Relaxed surfaces of Lu2SiO5 (P21/c)

Miller indices refer to the conventional cell with roughly a = 9.0 Å, b = 6.7 Å, c = 6.6 Å, beta = 104.2°. A slab's termination, or an adsorbate's site, needn't be the most stable one. Unless it was free, the lattice is the bulk crystal's, which may come from another functional.

A (100) slab (16 Lu, 40 O and 8 Si atoms), relaxed in r2SCAN:
64
Lattice="6.6356 0 0 0 6.6093 0 0 0 31.1776" pbc="T T F"
O 3.857 0.506 7.823
O 1.977 2.639 7.77
O 6.097 3.81 7.823
O 1.341 5.944 7.77
Lu 4.084 2.664 8.088
Lu 5.869 5.968 8.088
Si 0.58 2.808 8.489
Si 2.738 6.113 8.489
O 6.214 1.488 8.626
O 3.74 4.792 8.626
O 0.826 3.066 10.142
O 2.492 6.371 10.142
O 4.094 2.623 10.193
O 5.859 5.928 10.193
Lu 5.851 1.511 10.862
Lu 4.102 4.815 10.862
Lu 2.515 1.853 11.436
Lu 0.803 5.157 11.436
O 0.804 0.712 12.095
O 2.514 4.016 12.095
O 4.312 0.394 12.184
O 5.642 3.698 12.184
O 2.922 1.851 13.702
O 0.396 5.156 13.702
Si 3.966 0.563 13.795
Si 5.987 3.868 13.795
Lu 0.935 0.615 14.295
O 0.42 2.755 14.294
Lu 2.383 3.919 14.295
O 2.898 6.059 14.294
O 5.282 0.718 14.71
O 4.672 4.023 14.71
O 1.354 1.093 16.468
O 1.964 4.398 16.468
Lu 5.701 1.196 16.883
O 3.738 2.361 16.883
Lu 4.253 4.501 16.883
O 6.215 5.665 16.883
Si 2.67 1.248 17.383
Si 0.648 4.552 17.383
O 6.24 3.265 17.476
O 3.714 6.569 17.476
O 2.324 1.417 18.994
O 0.994 4.722 18.994
O 5.832 1.099 19.082
O 4.122 4.404 19.082
Lu 5.833 3.263 19.741
Lu 4.121 6.568 19.741
Lu 0.784 0.3 20.315
Lu 2.534 3.605 20.315
O 4.144 2.049 21.036
O 0.776 2.492 20.985
O 5.81 5.354 21.036
O 2.541 5.797 20.985
O 0.422 0.323 22.551
O 2.896 3.628 22.551
Si 3.898 2.307 22.689
Si 6.056 5.612 22.689
Lu 0.766 2.452 23.09
Lu 2.552 5.756 23.09
O 2.779 1.305 23.355
O 5.295 2.476 23.408
O 0.539 4.61 23.355
O 4.658 5.781 23.408

A (10-2) slab (32 Lu, 80 O and 16 Si atoms), relaxed in r2SCAN:
128
Lattice="6.6356 0 0 0 17.9714 0 0 0 28.3523" pbc="T T F"
O 3.766 5.411 7.554
O 6.187 14.397 7.554
O 2.241 7.548 8.472
O 1.077 16.533 8.472
Si 2.633 5.932 8.556
Si 0.684 14.917 8.556
O 2.89 2.029 8.743
O 1.272 5.015 8.714
Lu 5.564 5.512 8.742
O 5.738 7.659 8.681
O 0.428 11.015 8.743
O 2.046 14.001 8.714
Lu 4.389 14.498 8.742
O 4.215 16.645 8.681
Lu 0.709 8.88 9.281
Lu 2.609 17.866 9.281
O 5.37 3.263 9.411
O 4.584 12.248 9.411
Lu 4.006 8.343 9.67
Lu 5.947 17.329 9.67
Lu 1.056 3.037 9.814
Lu 2.262 12.023 9.814
Si 4.011 2.471 9.878
O 3.648 6.095 9.924
Si 5.942 11.457 9.878
O 6.306 15.081 9.924
O 0.79 0.886 10.128
O 2.528 9.872 10.128
O 4.369 0.982 10.549
O 5.585 9.968 10.549
O 3.005 3.302 10.89
O 6.212 5.723 10.874
O 0.312 12.288 10.89
O 3.742 14.708 10.874
O 0.937 8.031 11.446
O 2.381 17.017 11.446
O 4.065 8.099 11.83
O 5.888 17.084 11.83
O 0.458 2.826 11.933
Si 0.617 6.448 11.889
O 2.86 11.812 11.933
Si 2.7 15.433 11.889
Lu 4.241 5.924 12.028
Lu 5.713 14.91 12.028
O 1.945 5.605 12.214
O 1.373 14.59 12.214
Lu 0.787 0.563 12.322
Lu 2.531 9.548 12.322
Lu 4.133 0.035 12.77
Lu 5.821 9.021 12.77
O 4.686 3.904 12.903
O 5.268 12.89 12.903
Lu 2.409 3.553 13.063
O 6.222 6.767 13.141
Lu 0.909 12.539 13.063
O 3.731 15.753 13.141
Si 6.032 3.084 13.192
Si 3.922 12.07 13.192
O 2.516 1.372 13.334
O 0.802 10.357 13.334
O 5.717 1.506 13.612
O 4.237 10.491 13.612
O 3.754 6.29 14.149
O 6.2 15.275 14.149
O 0.436 3.795 14.204
O 2.882 12.78 14.204
O 2.399 8.579 14.74
O 0.919 17.565 14.74
O 5.834 8.713 15.019
O 4.12 17.698 15.019
O 2.905 3.317 15.211
Si 2.714 7 15.16
O 0.413 12.303 15.211
Si 0.604 15.986 15.16
Lu 5.726 6.531 15.29
Lu 4.227 15.517 15.29
O 1.368 6.18 15.449
O 1.95 15.166 15.449
Lu 2.503 1.064 15.582
Lu 0.815 10.049 15.582
Lu 5.848 0.536 16.031
Lu 4.105 9.522 16.031
O 5.262 4.48 16.138
O 4.691 13.466 16.138
Lu 0.923 4.161 16.324
Lu 2.395 13.146 16.324
O 3.775 7.258 16.42
O 6.178 16.244 16.42
O 0.748 1.986 16.522
Si 3.935 3.637 16.463
O 2.57 10.972 16.522
Si 6.018 12.623 16.463
O 4.255 2.053 16.907
O 5.699 11.039 16.907
O 2.894 4.362 17.478
O 6.323 6.782 17.462
O 0.424 13.348 17.478
O 3.63 15.768 17.462
O 2.267 0.117 17.803
O 1.051 9.102 17.803
O 5.846 0.213 18.224
O 4.108 9.198 18.224
O 0.33 3.989 18.429
O 2.988 12.975 18.429
Lu 4.373 7.047 18.539
Si 0.693 7.613 18.474
Lu 5.58 16.033 18.539
Si 2.625 16.599 18.474
Lu 0.688 1.741 18.682
Lu 2.63 10.727 18.682
O 2.052 6.822 18.941
O 1.266 15.808 18.941
Lu 4.026 1.204 19.071
Lu 5.927 10.19 19.071
Lu 2.246 4.572 19.61
O 4.59 5.07 19.638
O 6.208 8.056 19.609
Lu 1.072 13.558 19.61
O 5.364 14.055 19.638
O 3.745 17.041 19.609
O 2.42 2.425 19.671
O 0.897 11.411 19.671
Si 5.951 4.153 19.796
Si 4.002 13.139 19.796
O 5.558 2.537 19.88
O 4.395 11.522 19.88
O 0.448 4.674 20.799
O 2.87 13.659 20.799

A (20-1) slab (24 Lu, 60 O and 12 Si atoms), relaxed in r2SCAN:
96
Lattice="6.6356 0 0 0 14.4447 0 0 0 29.7994" pbc="T T F"
O 5.376 6.364 7.72
O 2.798 5.143 7.929
Lu 0.862 6.533 8.174
Si 3.935 6.261 8.442
O 2.912 7.564 8.494
O 0.497 7.969 9.705
O 4.728 9.382 9.727
Lu 2.596 3.99 9.801
O 0.778 5.312 9.805
O 1.002 2.507 9.987
O 4.237 5.665 9.993
Lu 2.636 9.171 10.034
O 4.216 2.664 10.085
Lu 5.885 3.921 10.408
Si 6.113 9.09 10.428
O 0.593 10.282 10.533
O 6.353 0.19 10.939
Si 0.718 1.421 11.206
Lu 4.422 1.158 11.625
Lu 0.81 6.636 11.626
O 2.583 7.862 11.682
O 2.944 10.486 11.779
O 5.254 11.977 11.793
O 2.111 0.982 11.922
O 2.391 4.909 11.937
O 5.849 8.259 11.879
Lu 0.709 11.929 11.988
O 6.286 2.427 12.063
O 5.889 5.214 12.156
Lu 4.155 6.516 12.252
Si 3.895 11.618 12.503
O 2.786 12.802 12.652
O 3.791 2.841 12.989
Si 2.732 4.029 13.303
Lu 2.53 9.206 13.581
O 4.638 0.181 13.665
O 0.76 10.507 13.665
Lu 5.716 3.746 13.758
O 0.38 13.166 13.809
O 1 7.452 13.902
Lu 2.363 0.05 13.992
O 3.753 5.097 14.043
O 4.206 10.82 13.953
O 1.39 3.607 14.072
O 4.132 7.805 14.073
Lu 5.839 9.119 14.246
Si 5.969 14.249 14.488
O 0.385 1.022 14.694
O 6.251 5.413 15.105
Si 0.667 6.63 15.311
Lu 0.796 11.76 15.554
O 5.246 2.827 15.728
O 2.504 13.074 15.727
O 2.883 1.337 15.756
Lu 4.273 6.384 15.807
O 2.43 10.059 15.847
O 5.635 13.427 15.897
Lu 0.92 2.688 16.042
O 6.256 7.713 15.991
O 1.998 6.253 16.134
O 5.876 10.372 16.134
Lu 4.106 11.673 16.219
Si 3.904 2.406 16.496
O 2.844 3.593 16.811
O 3.85 8.077 17.148
Si 2.741 9.261 17.296
Lu 2.481 14.363 17.547
O 0.746 1.22 17.644
O 0.35 4.007 17.736
Lu 5.927 8.95 17.811
O 4.245 1.525 17.863
O 4.524 5.452 17.877
O 0.787 12.62 17.921
O 1.382 8.902 18.006
O 3.692 10.393 18.02
O 4.053 13.017 18.117
Lu 2.214 5.276 18.174
Lu 5.826 14.243 18.174
Si 5.918 5.014 18.594
O 0.283 6.245 18.86
O 6.043 10.597 19.266
Lu 0.751 2.513 19.392
Si 0.523 11.789 19.372
O 2.42 3.77 19.714
O 2.398 0.769 19.806
O 5.634 3.927 19.812
Lu 4 11.708 19.766
O 5.858 1.122 19.994
Lu 4.04 2.444 19.999
O 1.908 11.497 20.073
O 6.138 12.91 20.095
O 3.723 13.315 21.306
Si 2.701 0.173 21.357
Lu 5.774 14.346 21.625
O 3.837 1.291 21.87
O 1.259 0.071 22.08
